Relaxed structures from a DFT study of a Si vacancy near the interface of SiO2 on Si0.75Ge0.25(001) strained to Si

They can include metastable forms and reference structures, such as a clean host or a free molecule. Learned potentials proposed many of the starting structures, and made any amorphous part.

A periodic cell (Ge20H6O69Si112, charge -1, net moment 1 μB), relaxed in r2SCAN:
207
Lattice="10.8886 0 0 0 10.8886 0 0.5327 0.1803 30.2467" pbc="T T T"
O 8.321 2.733 0.195
O 2.793 8.182 0.165
Si 1.641 7.086 0.635
Si 7.374 7.532 0.632
Si 7.239 1.59 0.72
Si 4.287 4.074 0.713
Si 9.157 9.13 0.681
Si 3.89 9.326 0.654
H 1.254 2.542 0.926
Si 9.313 3.874 0.876
Si 0.982 1.105 1.183
Si 8.223 5.709 1.799
Si 2.715 5.384 1.935
Si 0.096 8.22 1.98
Si 5.562 8.261 1.957
Si 8.294 10.839 2.013
Si 5.728 2.793 2.067
Si 2.848 10.896 2.064
Si 10.168 1.005 2.868
Si 9.854 3.261 3.072
Si 7.29 4.124 3.28
Si 4.296 6.683 3.253
Si 9.659 6.831 3.347
Si 4.25 1.438 3.354
Si 1.273 4.119 3.41
Si 1.601 9.424 3.403
Si 6.862 9.623 3.421
Si 2.816 2.793 4.667
Ge 5.725 5.341 4.689
Si 3.021 8.095 4.702
Si 8.298 8.228 4.689
Ge 0.209 10.79 4.758
Ge 5.666 0.202 4.854
Ge 10.964 5.52 4.9
Ge 7.307 1.748 5.986
Ge 1.533 1.392 6.12
Si 9.534 3.914 6.058
Si 4.238 4.071 6.088
Ge 6.979 6.845 6.125
Si 9.622 9.541 6.14
Si 4.265 9.565 6.102
Ge 1.585 6.9 6.183
Si 5.648 2.734 7.443
Si 8.301 0.091 7.464
Si 10.997 2.732 7.489
Si 2.922 5.448 7.507
Si 8.323 5.387 7.46
Si 0.139 8.233 7.515
Si 5.585 8.214 7.505
Si 2.887 10.882 7.492
Si 4.256 1.398 8.797
Si 1.539 4.062 8.825
Si 9.685 6.786 8.805
Si 6.978 9.571 8.831
Si 9.667 1.377 8.889
Si 6.945 4.1 8.864
Si 4.236 6.849 8.882
Si 1.511 9.559 8.876
Si 2.926 2.741 10.202
Si 8.318 2.764 10.248
Ge 11.042 5.413 10.213
Si 2.874 8.216 10.245
Si 8.335 8.17 10.155
Ge 5.562 10.916 10.22
Ge 5.6 5.461 10.27
Ge 11.03 10.896 10.285
Ge 1.581 1.399 11.65
Ge 1.537 6.8 11.639
Si 9.628 9.476 11.602
Si 4.199 9.584 11.646
Ge 6.918 1.425 11.666
Si 4.238 4.078 11.653
Si 9.684 4.082 11.657
Ge 7.013 6.859 11.659
Si 8.252 10.827 12.95
Si 11.07 2.741 13.01
Si 2.934 5.439 13.037
Si 10.96 8.113 12.979
Si 5.585 8.252 12.967
Si 5.556 2.79 13.126
Si 8.366 5.448 13.058
Si 2.891 10.919 13.105
Si 9.64 1.297 14.209
Si 4.294 6.897 14.341
Si 1.446 9.445 14.284
Si 1.576 4.073 14.386
Si 6.903 9.541 14.406
Si 4.207 1.432 14.541
Si 7.002 4.147 14.462
Si 9.667 6.813 14.475
Si 10.917 10.76 15.558
Si 8.396 2.655 15.658
Si 2.824 8.166 15.674
Ge 11.109 5.423 15.796
Ge 5.792 5.745 15.817
Si 8.282 8.222 15.789
Si 3.039 2.983 15.928
Ge 5.601 10.928 15.889
O 1.081 0.887 16.304
Si 10.085 3.628 16.951
Si 7.324 1.177 17.126
Si 4.228 4.612 17.061
Si 1.832 6.584 17.102
Si 3.975 9.615 17.075
Si 9.433 9.763 17.066
Si 0.817 2.019 17.432
O 2.325 2.637 17.431
Ge 6.95 7.185 17.498
O 3.051 5.621 17.634
O 8.395 10.921 17.633
H 3.045 10.539 17.783
O 5.04 3.999 18.337
H 9.636 3.998 18.307
O 6.838 2.037 18.432
O 1.119 7.219 18.426
O 10.014 8.98 18.395
Si 5.346 8.569 18.606
O 11.211 1.238 18.766
Si 6.339 3.424 19.099
O 7.562 4.496 19.179
O 9.601 6.44 19.207
Si 10.649 7.691 19.153
Si 8.019 6.052 19.402
O 5.929 9.871 19.451
O 4.773 7.545 19.772
Si 10.914 1.27 20.348
O 5.85 3.115 20.595
O 11.062 8.169 20.645
O 9.322 1.213 20.711
O 0.656 2.642 20.893
Si 5.624 10.438 20.941
O 4.623 0.814 21.001
O 7.766 6.349 21.002
O 0.688 10.812 20.981
O 3.249 3.014 21.196
Si 4.699 2.373 21.442
Si 4.575 7.692 21.379
Si 10.917 9.463 21.6
O 7.019 10.94 21.559
O 1.58 4.996 21.651
O 3.055 7.277 21.74
Si 8.58 0.278 21.821
Si 1.78 3.375 21.782
O 4.924 9.23 21.777
O 9.328 9.729 21.819
O 5.54 6.717 22.226
Si 7.028 6.132 22.438
Si 2.333 6.094 22.574
O 6.966 4.567 22.874
O 5.167 2.563 22.983
O 0.738 9.185 23.015
O 8.731 0.964 23.269
O 1.546 2.816 23.277
O 3.457 5.246 23.374
O 1.346 6.73 23.674
O 7.719 6.946 23.661
Si 6.173 3.515 23.83
H 1.979 3.221 24.035
Si 0.654 8.092 24.199
O 10.022 7.739 24.535
Si 8.051 1.2 24.71
O 7.175 2.558 24.652
O 5.324 4.364 24.918
Si 3.894 5.108 24.918
Si 8.582 7.236 25.005
O 7.13 10.797 25.101
O 1.36 8.674 25.509
O 2.733 4.186 25.582
O 3.999 6.568 25.582
O 9.257 1.422 25.756
O 8.719 5.874 25.88
O 7.959 8.418 25.929
O 5.432 8.789 25.934
H 2.922 10.601 25.985
Si 6.843 9.576 26.143
O 0.672 2.726 26.302
Si 2.189 9.504 26.625
Si 4.515 7.656 26.668
Si 10.098 2.253 26.852
Si 1.934 3.573 26.852
O 9.281 3.605 27.221
Si 8.878 5.172 27.336
O 3.242 8.44 27.284
O 6.843 10.248 27.618
O 2.936 2.601 27.659
O 5.093 4.141 27.722
O 1.183 10.117 27.725
O 1.476 4.795 27.789
O 5.338 6.819 27.789
O 5.217 1.455 28.03
O 10.343 1.246 28.09
O 7.461 5.269 28.095
O 10.036 5.948 28.184
Si 4.386 2.805 28.346
Si 5.885 5.409 28.384
Si 6.079 0.263 28.73
Si 11.135 10.898 28.787
Si 0.527 5.468 28.913
O 10.084 9.83 29.4
H 7.557 7.452 29.46
O 1.368 6.689 29.553
O 5.085 10.181 29.554
O 7.181 0.989 29.65
O 4.215 3.089 29.933
O 1.153 0.595 29.978
O 11.034 4.349 30.021
O 5.612 5.34 29.981

A periodic cell (Ge20H6O69Si112, charge -4), relaxed in r2SCAN:
207
Lattice="10.8886 0 0 0 10.8886 0 0.5327 0.1803 30.2467" pbc="T T T"
O 2.808 8.208 0.175
O 8.309 2.713 0.264
Si 4.406 4.113 0.705
Si 1.655 7.114 0.662
Si 3.923 9.336 0.697
Si 1.278 1.31 0.801
Si 7.237 1.577 0.839
Si 7.439 7.419 0.817
Si 9.127 9.133 0.814
Si 9.406 3.784 0.904
Si 2.805 5.42 1.897
Si 2.838 0.07 2.034
Si 8.271 5.527 2.016
Si 0.085 8.209 2.024
Si 5.588 8.266 2.023
Si 5.669 2.781 2.124
Si 8.281 10.862 2.173
Si 10.867 2.585 2.261
Si 4.206 6.8 3.298
Si 4.279 1.355 3.431
Si 1.475 4.06 3.352
Si 9.676 6.799 3.416
Si 1.473 9.564 3.389
Si 7.043 4.098 3.488
Si 6.801 9.652 3.545
Si 9.512 1.32 3.65
Si 2.889 2.755 4.716
Ge 5.53 5.429 4.747
Si 2.905 8.21 4.7
Si 8.287 8.22 4.733
Ge 0.097 5.378 4.807
Ge 0.09 10.821 4.863
Ge 5.796 0.36 5.114
Ge 7.928 2.473 5.134
Si 9.583 3.974 6.142
Ge 1.558 6.819 6.118
Si 4.255 9.59 6.078
Ge 1.522 1.39 6.16
Si 4.253 4.007 6.181
Ge 6.948 6.83 6.153
Si 9.572 9.504 6.248
Si 5.751 2.544 7.306
Si 8.152 0.149 7.369
Si 10.989 2.72 7.549
Si 2.903 5.414 7.521
Si 8.306 5.39 7.517
Si 11.012 8.145 7.513
Si 5.555 8.226 7.508
Si 2.889 10.868 7.515
Si 9.594 1.312 8.845
Si 4.261 1.432 8.778
Si 6.895 3.995 8.803
Si 6.986 9.58 8.815
Si 1.522 4.048 8.87
Si 4.225 6.833 8.88
Si 9.645 6.785 8.86
Si 1.489 9.52 8.861
Si 2.912 2.714 10.224
Si 8.299 2.731 10.224
Ge 5.598 5.415 10.24
Ge 11.007 5.392 10.242
Si 2.86 8.198 10.244
Si 8.289 8.176 10.183
Ge 5.538 10.907 10.202
Ge 10.987 10.87 10.259
Ge 1.551 1.357 11.649
Ge 1.531 6.776 11.648
Si 9.609 9.461 11.615
Si 4.188 9.569 11.641
Ge 6.908 1.397 11.661
Si 9.654 4.037 11.658
Si 4.236 4.053 11.653
Ge 6.993 6.822 11.669
Si 11.039 2.702 13.012
Si 2.928 5.402 13.039
Si 10.947 8.091 12.977
Si 5.566 8.222 12.961
Si 8.239 10.804 12.967
Si 5.55 2.76 13.124
Si 8.344 5.409 13.064
Si 2.877 10.89 13.108
Si 9.611 1.283 14.235
Si 4.263 6.885 14.341
Si 1.421 9.427 14.289
Si 1.556 4.037 14.38
Si 6.875 9.517 14.405
Si 4.189 1.415 14.538
Si 6.988 4.111 14.471
Si 9.644 6.793 14.465
Si 10.884 10.734 15.558
Si 8.371 2.637 15.687
Si 2.796 8.152 15.68
Ge 11.091 5.402 15.785
Ge 5.767 5.725 15.803
Si 8.266 8.208 15.775
Si 3.025 2.962 15.916
Ge 5.577 10.919 15.896
O 1.06 0.83 16.344
Si 10.076 3.612 16.956
Si 4.207 4.596 17.048
Si 7.301 1.15 17.14
Si 1.814 6.557 17.095
Si 3.956 9.599 17.081
Si 9.404 9.742 17.061
Si 0.807 2.005 17.421
O 2.319 2.608 17.435
Ge 6.926 7.166 17.48
O 3.029 5.595 17.651
O 8.369 10.892 17.665
H 3.04 10.496 17.844
O 5.016 3.975 18.338
H 9.664 3.968 18.331
O 1.104 7.189 18.437
O 9.991 8.963 18.407
O 6.815 1.999 18.47
Si 5.338 8.545 18.589
O 11.213 1.26 18.793
Si 6.317 3.405 19.088
Si 10.628 7.666 19.14
O 7.545 4.471 19.182
O 9.582 6.416 19.214
Si 7.99 6.039 19.366
O 5.933 9.836 19.469
O 4.754 7.535 19.779
Si 10.906 1.258 20.36
O 5.827 3.123 20.6
O 11.041 8.14 20.645
O 9.315 1.194 20.733
Si 5.627 10.412 20.944
O 4.634 0.796 21.013
O 0.64 2.61 20.968
O 7.738 6.337 20.978
O 0.678 10.79 20.979
O 3.239 2.973 21.255
Si 4.563 7.681 21.375
Si 4.707 2.354 21.454
Si 10.912 9.438 21.591
O 7.017 10.91 21.586
O 1.583 4.977 21.66
O 3.039 7.277 21.747
Si 8.577 0.256 21.841
Si 1.773 3.358 21.827
O 4.916 9.215 21.794
O 9.328 9.71 21.843
O 5.52 6.697 22.226
Si 7.019 6.127 22.413
Si 2.324 6.088 22.575
O 6.977 4.566 22.876
O 5.2 2.537 22.991
O 0.755 9.17 23
O 8.734 0.946 23.287
O 1.539 2.85 23.341
O 3.461 5.26 23.375
O 7.718 6.97 23.613
O 1.319 6.71 23.668
Si 6.193 3.507 23.832
H 1.974 3.281 24.086
Si 0.653 8.088 24.193
O 10.01 7.776 24.517
Si 8.093 1.21 24.743
O 7.202 2.562 24.662
O 5.325 4.358 24.899
Si 3.912 5.131 24.917
Si 8.575 7.232 24.967
O 7.187 10.81 25.169
O 1.382 8.656 25.492
O 2.729 4.238 25.577
O 4.056 6.596 25.563
O 9.333 1.466 25.739
O 8.729 5.83 25.768
O 7.937 8.382 25.918
O 5.426 8.85 25.978
H 2.843 10.608 26.122
Si 6.87 9.579 26.2
O 0.755 2.714 26.411
Si 4.538 7.674 26.686
Si 2.133 9.456 26.692
Si 10.152 2.251 26.898
Si 2.03 3.587 26.898
O 9.337 3.622 27.207
Si 8.972 5.206 27.259
O 3.225 8.398 27.294
O 3.13 2.631 27.577
O 5.29 4.168 27.657
O 6.918 10.213 27.68
O 5.399 6.84 27.77
O 1.049 9.973 27.759
O 1.622 4.796 27.864
O 10.198 6.036 27.929
O 5.371 1.459 27.988
O 10.328 1.19 28.097
O 7.593 5.382 28.062
Si 4.575 2.836 28.29
Si 6.013 5.453 28.376
Si 6.144 0.253 28.788
Si 11.025 10.792 28.842
Si 0.57 5.544 28.858
O 1.375 6.754 29.543
O 9.933 9.779 29.455
H 7.674 7.396 29.617
O 5.082 10.2 29.553
O 7.217 0.964 29.735
O 4.419 3.148 29.852
O 10.87 4.456 29.869
O 5.751 5.373 29.958
O 1.038 0.412 30.051
H 2.335 2.495 30.109

A periodic cell (Ge20H6O69Si112, charge -4), relaxed in r2SCAN:
207
Lattice="10.8886 0 0 0 10.8886 0 0.5327 0.1803 30.2467" pbc="T T T"
O 8.338 2.734 0.248
O 2.798 8.189 0.169
Si 4.244 4.072 0.709
Si 1.653 7.085 0.67
Si 7.374 7.523 0.675
Si 9.143 9.134 0.716
Si 3.883 9.343 0.686
Si 7.239 1.598 0.762
H 1.235 2.555 0.856
Si 9.309 3.862 1.016
Si 0.952 1.149 1.214
Si 8.169 5.687 1.872
Si 5.66 2.789 2.035
Si 2.731 5.388 1.968
Si 0.081 8.208 1.99
Si 5.566 8.283 1.981
Si 2.817 0.025 2.078
Si 8.316 10.86 2.053
Si 10.164 1.088 2.915
Si 9.713 3.31 3.303
Si 7.201 4.047 3.303
Si 4.303 6.702 3.267
Si 4.255 1.415 3.366
Si 1.312 4.059 3.382
Si 9.674 6.797 3.368
Si 1.579 9.424 3.41
Si 6.889 9.62 3.441
Si 2.869 2.817 4.666
Ge 5.705 5.339 4.683
Si 3.037 8.123 4.695
Si 8.332 8.218 4.696
Ge 0.219 10.815 4.762
Ge 5.679 0.19 4.867
Ge 0.186 5.524 4.884
Ge 7.324 1.742 5.946
Si 9.619 3.889 5.924
Ge 1.579 1.404 6.118
Si 4.27 4.064 6.117
Ge 7.014 6.813 6.118
Si 9.646 9.544 6.147
Si 4.291 9.559 6.106
Ge 1.639 6.917 6.185
Si 5.688 2.726 7.447
Si 8.405 5.334 7.404
Si 8.317 0.096 7.455
Si 0.136 2.764 7.459
Si 2.954 5.443 7.521
Si 0.169 8.232 7.515
Si 5.621 8.201 7.501
Si 2.924 10.881 7.499
Si 4.292 1.401 8.802
Si 1.561 4.054 8.825
Si 7.008 4.095 8.837
Si 9.703 6.771 8.779
Si 7.01 9.571 8.828
Si 9.702 1.396 8.856
Si 4.269 6.848 8.883
Si 1.544 9.557 8.873
Si 8.371 8.172 10.134
Si 2.961 2.745 10.194
Si 8.364 2.766 10.222
Ge 0.18 5.417 10.198
Ge 5.638 5.444 10.243
Si 2.908 8.219 10.233
Ge 5.596 10.917 10.216
Ge 11.043 10.896 10.258
Ge 1.601 1.399 11.635
Si 4.275 4.067 11.646
Si 9.713 4.08 11.642
Ge 1.574 6.802 11.641
Ge 7.043 6.856 11.643
Si 9.654 9.473 11.598
Si 4.222 9.588 11.638
Ge 6.967 1.432 11.667
Si 5.603 8.247 12.948
Si 8.293 10.81 12.946
Si 11.087 2.743 12.995
Si 2.973 5.414 13.029
Si 8.389 5.436 13.039
Si 10.978 8.12 12.964
Si 5.567 2.79 13.12
Si 2.914 10.912 13.091
Si 9.664 1.297 14.204
Si 4.312 6.891 14.324
Si 1.465 9.444 14.274
Si 1.614 4.052 14.374
Si 7.02 4.134 14.442
Si 9.683 6.816 14.449
Si 6.925 9.532 14.388
Si 4.215 1.445 14.523
Si 10.922 10.745 15.538
Si 8.415 2.649 15.645
Si 2.838 8.159 15.659
Ge 11.127 5.409 15.762
Ge 5.8 5.724 15.79
Si 8.3 8.217 15.761
Si 3.058 2.973 15.916
Ge 5.607 10.923 15.862
O 1.089 0.84 16.338
Si 10.106 3.621 16.934
Si 4.237 4.609 17.04
Si 9.435 9.756 17.038
Si 7.333 1.168 17.102
Si 1.84 6.571 17.078
Si 3.99 9.605 17.062
Si 0.833 2.016 17.413
O 2.346 2.618 17.436
Ge 6.962 7.17 17.478
O 3.065 5.619 17.634
O 8.397 10.908 17.634
H 3.077 10.514 17.813
O 5.048 4.005 18.338
H 9.669 3.989 18.298
O 6.848 2.026 18.429
O 1.123 7.197 18.422
O 10.017 8.976 18.387
Si 5.365 8.55 18.579
O 0.34 1.268 18.782
Si 6.347 3.416 19.078
Si 10.652 7.684 19.129
O 7.573 4.481 19.207
O 9.604 6.437 19.235
Si 8.014 6.051 19.391
O 5.946 9.849 19.457
O 4.787 7.542 19.779
Si 10.907 1.282 20.345
O 5.846 3.104 20.582
O 11.069 8.172 20.631
O 9.314 1.22 20.715
O 0.634 2.643 20.942
Si 5.622 10.431 20.925
O 4.611 0.803 20.985
O 7.766 6.336 21.013
O 0.674 10.822 20.989
O 3.239 3.006 21.199
Si 4.695 2.363 21.419
Si 4.585 7.695 21.373
Si 10.905 9.461 21.579
O 7.006 10.952 21.566
O 1.577 5.001 21.664
O 3.063 7.281 21.744
Si 8.571 0.276 21.812
Si 1.778 3.379 21.797
O 4.923 9.234 21.784
O 9.313 9.724 21.8
O 5.542 6.729 22.245
Si 7.028 6.127 22.44
Si 2.334 6.104 22.575
O 6.941 4.562 22.886
O 5.157 2.543 22.967
O 0.717 9.191 23.005
O 8.731 0.946 23.27
O 1.566 2.835 23.302
O 3.452 5.251 23.378
O 1.347 6.747 23.675
O 7.726 6.921 23.677
Si 6.149 3.497 23.824
H 1.967 3.276 24.058
Si 0.648 8.108 24.198
O 10.019 7.75 24.54
O 7.161 2.541 24.638
Si 8.049 1.19 24.71
O 5.284 4.323 24.916
Si 3.878 5.112 24.926
Si 8.586 7.227 25.021
O 7.135 10.785 25.106
O 1.358 8.703 25.499
O 2.679 4.248 25.593
O 4.025 6.579 25.563
O 9.256 1.424 25.749
O 8.756 5.872 25.896
O 7.951 8.409 25.936
O 5.427 8.801 25.946
H 2.921 10.603 26.025
Si 6.844 9.577 26.167
O 0.665 2.722 26.297
Si 4.52 7.656 26.675
Si 2.178 9.504 26.652
Si 10.097 2.242 26.862
Si 1.927 3.562 26.866
O 9.274 3.592 27.217
O 3.229 8.419 27.275
Si 8.899 5.164 27.361
O 2.982 2.564 27.559
O 6.849 10.255 27.629
O 5.111 4.141 27.688
O 1.169 10.102 27.747
O 5.347 6.813 27.777
O 1.473 4.717 27.874
O 5.251 1.466 28.045
O 10.344 1.224 28.079
O 7.467 5.274 28.078
O 10.067 5.917 28.2
Si 4.394 2.809 28.323
Si 5.891 5.401 28.388
Si 6.1 0.27 28.768
Si 11.116 10.882 28.827
Si 0.534 5.439 28.994
O 10.054 9.814 29.403
H 7.571 7.445 29.493
O 1.398 6.676 29.56
O 5.087 10.191 29.563
O 7.225 0.988 29.654
O 4.13 3.138 29.875
O 1.121 0.588 30.008
O 5.608 5.322 29.965
O 11.015 4.367 30.119

A periodic cell (Ge20H6O69Si112, charge -4), relaxed in r2SCAN:
207
Lattice="10.8886 0 0 0 10.8886 0 0.5327 0.1803 30.2467" pbc="T T T"
O 8.201 2.756 0.124
O 2.807 8.156 0.175
Si 7.215 1.557 0.725
H 1.403 2.597 0.651
Si 4.307 4.079 0.709
Si 1.672 7.051 0.703
Si 3.89 9.328 0.653
Si 7.518 7.438 0.754
Si 9.21 9.171 0.778
Si 9.37 3.569 1.02
Si 0.984 1.273 1.155
Si 8.376 5.546 1.941
Si 5.637 8.284 1.933
Si 2.805 0.053 2.038
Si 2.792 5.378 1.978
Si 0.138 8.229 2.016
Si 8.446 0.105 2.057
Si 5.68 2.759 2.056
Si 10.085 1.816 2.736
Si 1.387 3.902 3.241
Si 4.282 6.804 3.246
Si 4.24 1.411 3.36
Si 7.049 4.184 3.352
Si 9.746 6.807 3.387
Si 1.529 9.54 3.424
Si 6.988 9.65 3.352
Si 8.595 2.816 4.509
Ge 0.102 0.168 4.584
Si 2.902 2.82 4.685
Ge 0.253 5.411 4.721
Ge 5.613 5.479 4.726
Si 2.973 8.18 4.665
Si 8.383 8.251 4.677
Ge 5.623 0.064 4.767
Ge 7.159 1.488 6.011
Ge 1.573 1.397 6.089
Si 4.268 4.099 6.117
Si 9.737 4.096 6.119
Ge 1.622 6.848 6.113
Ge 7.036 6.891 6.115
Si 4.258 9.537 6.12
Si 9.741 9.608 6.059
Si 5.704 2.788 7.436
Si 0.195 8.239 7.44
Si 0.199 2.753 7.497
Si 2.955 5.46 7.521
Si 8.397 5.465 7.479
Si 5.625 8.225 7.51
Si 2.929 10.911 7.485
Si 8.4 10.927 7.469
Si 4.313 1.418 8.785
Si 7.046 4.112 8.847
Si 9.747 6.859 8.811
Si 1.57 9.545 8.835
Si 7.019 9.583 8.84
Si 9.717 1.413 8.865
Si 1.586 4.086 8.855
Si 4.278 6.861 8.881
Si 2.98 2.754 10.194
Si 8.382 2.777 10.234
Ge 0.194 5.448 10.214
Ge 5.643 5.447 10.24
Si 2.922 8.23 10.222
Si 8.383 8.2 10.159
Ge 5.614 10.947 10.22
Ge 11.058 10.875 10.236
Ge 1.614 1.392 11.616
Si 4.286 4.072 11.645
Si 9.729 4.096 11.646
Ge 7.053 6.863 11.642
Si 9.665 9.49 11.612
Si 4.231 9.602 11.625
Ge 6.983 1.454 11.682
Ge 1.599 6.826 11.651
Si 5.6 8.253 12.932
Si 8.301 10.817 12.946
Si 11.097 2.742 12.972
Si 2.983 5.415 13.018
Si 8.396 5.438 13.036
Si 10.983 8.13 12.963
Si 5.57 2.796 13.116
Si 2.921 10.907 13.078
Si 9.677 1.301 14.193
Si 4.316 6.9 14.317
Si 1.476 9.445 14.268
Si 1.625 4.045 14.351
Si 7.031 4.139 14.441
Si 9.686 6.826 14.44
Si 6.931 9.528 14.375
Si 4.214 1.444 14.51
Si 10.921 10.737 15.52
Si 8.421 2.648 15.625
Si 2.844 8.158 15.645
Ge 11.131 5.406 15.731
Si 8.303 8.216 15.75
Ge 5.803 5.731 15.781
Ge 5.608 10.918 15.843
Si 3.058 2.971 15.899
O 1.086 0.84 16.32
Si 10.107 3.627 16.91
Si 4.237 4.61 17.024
Si 9.437 9.756 17.024
Si 7.333 1.165 17.08
Si 1.837 6.567 17.055
Si 3.997 9.6 17.051
Si 0.83 2.017 17.393
O 2.343 2.62 17.418
Ge 6.966 7.165 17.471
O 3.06 5.615 17.617
O 8.397 10.908 17.616
H 3.08 10.51 17.798
O 5.046 4.003 18.322
H 9.672 4.004 18.272
O 6.843 2.022 18.405
O 1.114 7.194 18.394
O 10.009 8.974 18.378
Si 5.364 8.537 18.572
O 0.336 1.276 18.765
Si 6.343 3.409 19.062
Si 10.649 7.679 19.112
O 7.573 4.469 19.197
O 9.602 6.432 19.224
Si 8.014 6.038 19.384
O 5.951 9.833 19.45
O 4.785 7.53 19.773
Si 10.909 1.278 20.329
O 5.84 3.09 20.565
O 11.077 8.165 20.611
O 9.317 1.21 20.702
O 0.635 2.636 20.935
Si 5.629 10.414 20.918
O 4.617 0.786 20.976
O 7.772 6.317 21.008
O 0.682 10.816 20.963
O 3.239 2.988 21.196
Si 4.697 2.346 21.408
Si 4.592 7.679 21.369
Si 10.919 9.456 21.56
O 7.015 10.935 21.556
O 1.583 4.988 21.664
O 3.071 7.264 21.747
Si 8.579 0.265 21.802
Si 1.78 3.365 21.794
O 4.933 9.217 21.78
O 9.328 9.716 21.791
O 5.55 6.711 22.239
Si 7.034 6.105 22.435
Si 2.337 6.091 22.579
O 6.943 4.539 22.877
O 5.163 2.522 22.955
O 0.744 9.188 22.979
O 8.738 0.938 23.258
O 1.565 2.818 23.298
O 3.447 5.234 23.387
O 1.345 6.741 23.67
O 7.737 6.889 23.676
Si 6.153 3.474 23.817
H 1.965 3.252 24.058
Si 0.656 8.114 24.179
O 10.017 7.78 24.506
O 7.162 2.517 24.634
Si 8.056 1.169 24.701
O 5.287 4.299 24.91
Si 3.879 5.085 24.934
Si 8.607 7.214 25.009
O 7.146 10.758 25.085
O 1.363 8.709 25.482
O 2.685 4.213 25.603
O 4.024 6.548 25.577
O 9.263 1.402 25.741
O 8.83 5.869 25.885
O 7.947 8.379 25.929
O 5.423 8.778 25.923
H 2.929 10.601 26.025
Si 6.842 9.551 26.145
O 0.675 2.69 26.318
Si 2.179 9.502 26.643
Si 4.517 7.643 26.671
Si 10.096 2.217 26.864
Si 1.927 3.547 26.884
O 9.277 3.574 27.197
O 3.225 8.41 27.264
Si 8.919 5.148 27.351
O 2.977 2.568 27.607
O 6.836 10.232 27.605
O 5.104 4.15 27.681
O 1.169 10.095 27.738
O 5.344 6.82 27.788
O 1.469 4.717 27.872
O 5.246 1.458 27.992
O 7.466 5.281 28.016
O 10.322 1.196 28.084
O 10.061 5.878 28.241
Si 4.414 2.806 28.321
Si 5.905 5.403 28.372
Si 6.054 0.241 28.725
Si 11.131 10.874 28.834
Si 0.521 5.371 29.029
O 10.098 9.794 29.441
O 5.018 10.163 29.491
O 1.368 6.599 29.641
H 7.766 7.368 29.559
O 7.14 0.939 29.662
O 4.231 3.115 29.888
O 1.144 0.605 29.995
O 5.674 5.315 29.959
O 10.998 4.237 30.089
